Relaxed surfaces of La2Sn3Hg5 (Cmmm)

Miller indices refer to the conventional cell with roughly a = 4.7 Å, b = 23.1 Å, c = 4.7 Å. A slab's termination, or an adsorbate's site, needn't be the most stable one. Unless it was free, the lattice is the bulk crystal's, which may come from another functional.

A (010) slab with O added as an adsorbate (10 Hg, 4 La, 1 O and 6 Sn atoms), relaxed in r2SCAN with the first 12 atoms held:
21
Lattice="4.6648 4.8154 0 -4.6648 4.8154 0 0 0 25.3148" pbc="T T F"
Hg 0 0 6.494
Hg -2.332 2.408 6.546
Hg 2.332 2.408 6.546
Hg 0 4.815 6.494
La -2.332 4.815 8.949
La 2.332 4.815 8.949
Sn 0 2.408 9.179
Sn 0 7.223 9.179
Sn 0 0 11.407
Hg -2.332 2.408 11.407
Hg 2.332 2.408 11.407
Sn 0 4.815 11.407
Sn 0 2.407 13.516
Sn 0.001 7.221 13.509
La -2.331 4.813 13.944
La 2.334 4.813 14.194
O 2.345 4.769 16.218
Hg 1.512 2.137 16.435
Hg 0.227 8.765 16.449
Hg -1.489 2.684 16.474
Hg -0.212 5.7 16.467

A (010) slab (10 Hg, 4 La and 6 Sn atoms), relaxed in r2SCAN with the first 12 atoms held:
20
Lattice="4.6648 4.8154 0 -4.6648 4.8154 0 0 0 25.3148" pbc="T T F"
Hg 0 0 6.494
Hg -2.332 2.408 6.546
Hg 2.332 2.408 6.546
Hg 0 4.815 6.494
La -2.332 4.815 8.949
La 2.332 4.815 8.949
Sn 0 2.408 9.179
Sn 0 7.223 9.179
Sn 0 0 11.407
Hg -2.332 2.408 11.407
Hg 2.332 2.408 11.407
Sn 0 4.815 11.407
Sn 0.001 2.409 13.659
Sn 0 7.224 13.659
La -2.332 4.816 13.841
La 2.333 4.817 13.841
Hg -2.328 2.41 16.27
Hg 2.33 2.409 16.27
Hg -4.664 4.814 16.315
Hg 0.001 4.82 16.315
